Relaxed surfaces of TiO2 (Cm)

Miller indices refer to the conventional cell with roughly a = 33.8 Å, b = 3.0 Å, c = 4.9 Å, beta = 97.2°. A slab's termination, or an adsorbate's site, needn't be the most stable one. Unless it was free, the lattice is the bulk crystal's, which may come from another functional.

A (001) slab (42 O and 21 Ti atoms), relaxed in r2SCAN with the first 24 atoms held:
63
Lattice="2.9681 0 0 1.484 16.9617 0 0 0 29.3886" pbc="T T F"
O 2.968 2.096 11.976
O 1.484 9.414 12.201
O 1.484 4.701 12.336
Ti 2.968 10.509 12.683
O 2.968 7.02 12.899
O 1.484 11.556 13.568
Ti 1.484 8.056 13.769
O 2.968 13.883 14.183
O 2.968 9.156 14.258
O 1.484 16.449 14.519
O 1.484 2.067 14.797
Ti 1.484 12.895 14.878
O 2.968 4.598 15.213
O 1.484 7.043 15.365
Ti 2.968 15.49 15.475
Ti 2.968 1.076 15.565
Ti 1.484 3.627 16.025
O 2.968 12.061 15.957
O 1.484 14.514 16.191
Ti 2.968 6.211 16.412
O 1.484 0.121 16.501
O 2.968 2.634 16.827
O 1.484 9.952 17.052
O 1.484 5.239 17.187
O 1.484 8.888 7.441
O 2.968 6.476 8.06
Ti 2.968 9.793 8.279
Ti 1.484 7.263 8.739
O 1.484 11.058 8.71
O 2.968 13.366 9.325
O 2.968 8.608 9.547
O 1.484 15.924 9.668
O 1.484 1.526 9.946
Ti 1.484 12.418 10.062
O 2.968 4.049 10.356
O 1.484 6.46 10.493
Ti 2.968 14.996 10.61
Ti 2.968 0.578 10.737
O 2.968 11.526 11.093
Ti 1.484 3.124 11.186
O 1.484 13.983 11.331
Ti 2.968 5.701 11.541
O 2.968 16.551 11.659
Ti 2.968 11.137 17.589
O 2.968 7.551 17.747
O 1.484 12.075 18.428
Ti 1.484 8.677 18.512
O 2.968 9.706 19.107
O 2.968 14.395 19.068
O 1.484 16.957 19.463
O 1.484 2.556 19.887
O 2.968 5.019 20.016
Ti 1.484 13.217 20.047
O 1.484 7.601 20.187
Ti 2.968 15.779 20.182
Ti 2.968 1.396 20.664
O 2.968 12.491 20.81
Ti 2.968 6.546 20.918
Ti 1.484 3.987 21.061
O 1.484 14.951 21.093
O 1.484 0.6 21.518
O 2.968 3.228 21.92
O 1.484 5.854 21.969

A (010) slab (112 O and 56 Ti atoms), relaxed in r2SCAN with the first 84 atoms held:
168
Lattice="4.8809 0 0 -3.7379 33.7168 0 0 0 25.0882" pbc="T T F"
O 3.56 1.451 10.318
O 0.127 3.559 10.318
Ti 3.525 5.024 10.318
O 2.075 6.21 10.318
O 0.481 8.188 10.318
Ti 1.89 9.711 10.318
O 3.365 10.893 10.318
O 0.096 12.888 10.318
Ti -1.237 14.361 10.318
O 2.251 15.777 10.318
O -1.15 17.898 10.318
Ti 2.536 19.368 10.318
O 1.075 20.823 10.318
O -2.244 22.829 10.318
Ti -0.788 24.011 10.318
O 0.628 25.53 10.318
O -0.958 27.504 10.318
Ti -2.437 28.694 10.318
O 1.075 30.165 10.318
O -2.418 32.295 10.318
Ti 1.037 33.704 10.318
O 0.719 1.04 11.802
Ti 4.405 2.51 11.802
O 2.944 3.965 11.802
O -0.375 5.971 11.802
Ti 1.081 7.153 11.802
O 2.497 8.672 11.802
O 0.911 10.645 11.802
Ti -0.568 11.836 11.802
O 2.944 13.307 11.802
O -0.549 15.437 11.802
Ti 2.906 16.846 11.802
O 1.691 18.31 11.802
O -1.741 20.417 11.802
Ti 1.657 21.882 11.802
O 0.206 23.069 11.802
O -1.388 25.047 11.802
Ti 0.021 26.569 11.802
O 1.496 27.752 11.802
O -1.773 29.746 11.802
Ti -3.106 31.22 11.802
O 0.382 32.635 11.802
O 3.56 1.451 13.286
O 0.127 3.559 13.286
Ti 3.525 5.024 13.286
O 2.075 6.21 13.286
O 0.481 8.188 13.286
Ti 1.89 9.711 13.286
O 3.365 10.893 13.286
O 0.096 12.888 13.286
Ti -1.237 14.361 13.286
O 2.251 15.777 13.286
O -1.15 17.898 13.286
Ti 2.536 19.368 13.286
O 1.075 20.823 13.286
O -2.244 22.829 13.286
Ti -0.788 24.011 13.286
O 0.628 25.53 13.286
O -0.958 27.504 13.286
Ti -2.437 28.694 13.286
O 1.075 30.165 13.286
O -2.418 32.295 13.286
Ti 1.037 33.704 13.286
O 0.719 1.04 14.77
Ti 4.405 2.51 14.77
O 2.944 3.965 14.77
O -0.375 5.971 14.77
Ti 1.081 7.153 14.77
O 2.497 8.672 14.77
O 0.911 10.645 14.77
Ti -0.568 11.836 14.77
O 2.944 13.307 14.77
O -0.549 15.437 14.77
Ti 2.906 16.846 14.77
O 1.691 18.31 14.77
O -1.741 20.417 14.77
Ti 1.657 21.882 14.77
O 0.206 23.069 14.77
O -1.388 25.047 14.77
Ti 0.021 26.569 14.77
O 1.496 27.752 14.77
O -1.773 29.746 14.77
Ti -3.106 31.22 14.77
O 0.382 32.635 14.77
O -0.108 3.708 7.232
O 0.695 8.306 7.217
O 0.418 25.399 7.224
O 1.324 30.062 7.221
O 3.676 1.338 7.318
O -0.047 12.949 7.264
O 2.355 15.635 7.298
O -1.369 18.013 7.265
O 1.118 20.76 7.291
O 2.083 6.093 7.387
O 3.321 10.773 7.354
O -2.206 22.926 7.37
O -0.945 27.626 7.374
O -2.416 32.42 7.354
Ti 0.051 0.016 7.546
Ti -1.243 14.334 7.534
Ti 2.281 19.346 7.547
Ti 3.595 5.06 7.56
Ti 1.831 9.701 7.555
Ti -0.723 24.005 7.561
Ti -2.447 28.673 7.559
Ti 4.297 2.526 8.631
Ti 1.184 7.153 8.638
Ti -0.645 11.802 8.612
Ti 2.926 16.831 8.607
Ti 1.742 21.899 8.632
Ti -0.064 26.565 8.637
Ti -3.034 31.227 8.653
O 0.778 1.076 8.824
O 2.886 3.949 8.829
O -0.398 6.021 8.818
O 2.559 8.639 8.827
O 0.923 10.654 8.808
O 2.877 13.299 8.801
O -0.498 15.43 8.772
O 1.577 18.289 8.835
O -1.746 20.39 8.761
O 0.19 23.061 8.823
O -1.448 25.078 8.829
O 1.519 27.712 8.809
O -1.709 29.756 8.844
O 0.392 32.646 8.77
O 0.16 12.898 16.244
O 3.446 1.43 16.253
O 0.123 3.532 16.328
O 2.058 6.203 16.265
O 0.421 8.219 16.259
O 3.388 10.854 16.279
O 2.261 15.787 16.318
O -1.091 17.934 16.264
O 1.017 20.807 16.26
O -2.267 22.879 16.27
O 0.69 25.497 16.261
O -0.946 27.512 16.28
O 1.008 30.158 16.287
O -2.367 32.289 16.316
Ti -1.165 14.369 16.435
Ti 3.611 5.041 16.457
Ti 1.805 9.707 16.451
Ti 2.428 19.384 16.457
Ti -0.685 24.012 16.451
Ti -2.514 28.66 16.477
Ti 1.058 33.69 16.481
Ti 4.15 2.488 17.542
Ti 1.146 7.147 17.527
Ti -0.578 11.814 17.529
Ti -1.818 16.875 17.543
Ti 1.726 21.918 17.529
Ti -0.038 26.56 17.534
Ti -3.111 31.192 17.554
O -0.337 6.067 17.718
O 0.924 10.767 17.714
O -0.548 15.562 17.734
O 0.214 22.952 17.702
O 1.452 27.631 17.734
O 0.5 1.155 17.824
O 2.987 3.902 17.797
O 1.807 18.197 17.771
O -1.916 29.807 17.824
O 0.486 32.494 17.79
O 2.287 8.541 17.865
O 3.193 13.203 17.868
O -1.977 20.567 17.856
O -1.174 25.164 17.871

A (001) slab (42 O and 21 Ti atoms), relaxed in r2SCAN with the first 24 atoms held:
63
Lattice="2.9681 0 0 1.484 16.9617 0 0 0 29.3283" pbc="T T F"
O 2.968 13.883 12.201
O 2.968 9.156 12.276
O 1.484 16.449 12.537
O 1.484 2.067 12.814
Ti 1.484 12.895 12.896
O 2.968 4.598 13.231
O 1.484 7.043 13.383
Ti 2.968 15.49 13.493
Ti 2.968 1.076 13.583
Ti 1.484 3.627 14.043
O 2.968 12.061 13.975
O 1.484 14.514 14.209
Ti 2.968 6.211 14.429
O 1.484 0.121 14.518
O 2.968 2.634 14.845
O 1.484 9.952 15.07
O 1.484 5.239 15.205
Ti 2.968 11.047 15.552
O 2.968 7.557 15.768
O 1.484 12.093 16.436
Ti 1.484 8.594 16.638
O 2.968 9.694 17.127
O 2.968 14.421 17.052
O 2.968 0.026 17.388
O 2.968 13.248 7.366
O 1.484 15.874 7.433
O 1.484 1.54 7.824
O 2.968 4.145 8.267
Ti 2.968 15.116 8.298
Ti 1.484 12.553 8.408
O 1.484 6.606 8.53
Ti 2.968 0.742 8.67
O 2.968 11.492 9.137
Ti 1.484 3.32 9.187
Ti 2.968 5.881 9.294
O 1.484 14.073 9.326
O 2.968 16.548 9.46
O 2.968 2.134 9.888
O 1.484 9.394 10.222
O 1.484 4.712 10.284
Ti 2.968 10.423 10.811
O 2.968 7.031 10.912
O 1.484 11.558 11.573
Ti 1.484 7.968 11.747
O 1.484 2.581 17.675
Ti 1.484 13.401 17.79
O 2.968 5.122 18.051
O 1.484 7.577 18.234
Ti 2.968 15.986 18.292
Ti 2.968 1.571 18.489
Ti 1.484 4.118 18.845
O 2.968 12.642 18.849
O 1.484 15.06 19.06
Ti 2.968 6.693 19.254
O 1.484 0.643 19.382
O 2.968 3.176 19.695
O 1.484 10.495 19.79
O 1.484 5.75 20.037
O 2.968 8.049 20.618
Ti 2.968 11.839 20.602
Ti 1.484 9.308 21.056
O 1.484 12.627 21.281
O 2.968 10.213 21.898

A (20-1) slab (42 O and 21 Ti atoms), relaxed in r2SCAN with the first 23 atoms held:
63
Lattice="2.9681 0 0 1.484 17.1253 0 0 0 29.5467" pbc="T T F"
O 2.968 12.704 12.155
Ti 1.484 11.56 12.541
O 1.484 3.563 12.587
O 1.484 15.071 13.204
O 2.968 10.455 13.34
O 2.968 5.628 13.783
O 1.484 8.122 13.793
Ti 2.968 13.88 13.849
O 1.484 0.34 14.2
O 1.484 12.741 14.259
Ti 2.968 9.035 14.565
Ti 1.484 16.298 14.657
Ti 1.484 6.375 14.912
O 2.968 2.65 15.317
O 2.968 15.117 15.284
O 2.968 7.291 15.692
O 1.484 9.788 15.71
Ti 1.484 1.489 15.821
O 1.484 4.952 16.156
O 2.968 0.309 16.308
Ti 2.968 3.857 16.923
O 2.968 11.846 16.96
O 1.484 2.705 17.392
O 2.968 13.485 7.423
Ti 1.484 12.4 8.246
O 1.484 15.93 8.293
O 2.968 11.251 8.545
Ti 2.968 14.883 8.764
O 2.968 6.41 8.985
O 1.484 8.893 8.987
O 1.484 1.141 9.503
O 1.484 13.633 9.529
Ti 1.484 7.054 9.821
Ti 2.968 9.628 9.971
Ti 2.968 0.023 10.128
O 2.968 15.904 10.435
O 2.968 3.448 10.486
O 2.968 8.111 10.909
O 1.484 10.633 10.913
Ti 1.484 2.41 11.029
O 1.484 5.758 11.331
O 2.968 1.124 11.601
Ti 2.968 4.787 12.12
Ti 1.484 10.609 17.385
O 1.484 14.243 17.94
O 2.968 9.631 18.162
O 2.968 4.773 18.572
O 1.484 7.287 18.583
Ti 2.968 12.963 18.553
O 1.484 11.92 19.069
O 2.968 16.613 19.077
Ti 1.484 15.373 19.379
Ti 1.484 5.767 19.514
Ti 2.968 8.337 19.678
O 2.968 1.757 19.976
O 2.968 14.259 20.034
O 2.968 6.503 20.505
O 1.484 8.984 20.511
Ti 1.484 0.512 20.757
O 1.484 4.143 20.944
Ti 2.968 2.999 21.249
O 1.484 16.594 21.225
O 1.484 1.917 22.082

A (201) slab (42 O and 21 Ti atoms), relaxed in r2SCAN with the first 23 atoms held:
63
Lattice="2.9681 0 0 1.484 18.1595 0 0 0 27.5235" pbc="T T F"
O 2.968 16.105 11.111
O 1.484 11.112 11.881
O 2.968 8.715 12.388
O 1.484 6.164 12.663
O 1.484 14.365 12.73
Ti 2.968 15.549 12.902
O 2.968 3.605 13.084
Ti 2.968 10.589 13.112
O 1.484 1.042 13.446
Ti 1.484 7.996 13.429
O 1.484 16.794 13.475
Ti 2.968 5.415 13.668
O 2.968 12.244 14.042
O 1.484 9.859 14.119
Ti 1.484 2.936 14.262
Ti 2.968 0.275 14.38
O 2.968 7.253 14.468
Ti 1.484 13.476 14.604
O 1.484 4.744 14.824
O 2.968 14.666 14.781
O 2.968 2.186 15.212
O 2.968 17.92 15.642
O 1.484 12.926 16.412
O 1.484 9.399 7.33
O 2.968 6.941 7.757
O 1.484 4.343 8.062
Ti 2.968 8.793 8.197
O 1.484 12.632 8.321
O 2.968 1.814 8.525
Ti 2.968 13.759 8.858
O 1.484 15.042 8.936
O 2.968 17.417 8.916
Ti 2.968 3.711 9.029
Ti 1.484 6.363 8.959
O 1.484 8.058 9.528
O 2.968 10.469 9.521
Ti 1.484 1.247 9.687
O 2.968 5.484 9.88
Ti 1.484 16.779 9.903
Ti 1.484 11.482 10.044
O 1.484 2.984 10.257
O 2.968 12.896 10.409
O 2.968 0.41 10.671
O 2.968 10.464 16.878
O 1.484 16.144 17.118
O 1.484 7.905 17.296
Ti 2.968 17.558 17.474
Ti 2.968 12.266 17.623
O 2.968 5.399 17.674
Ti 1.484 9.644 17.877
O 2.968 0.414 18.001
O 1.484 2.834 18.006
Ti 2.968 7.174 18.516
Ti 1.484 4.525 18.599
O 1.484 11.632 18.619
O 2.968 14.001 18.588
Ti 1.484 15.286 18.673
O 2.968 9.072 19.033
O 2.968 16.409 19.208
Ti 2.968 2.083 19.33
O 1.484 6.541 19.487
O 2.968 3.933 19.793
O 1.484 1.473 20.194
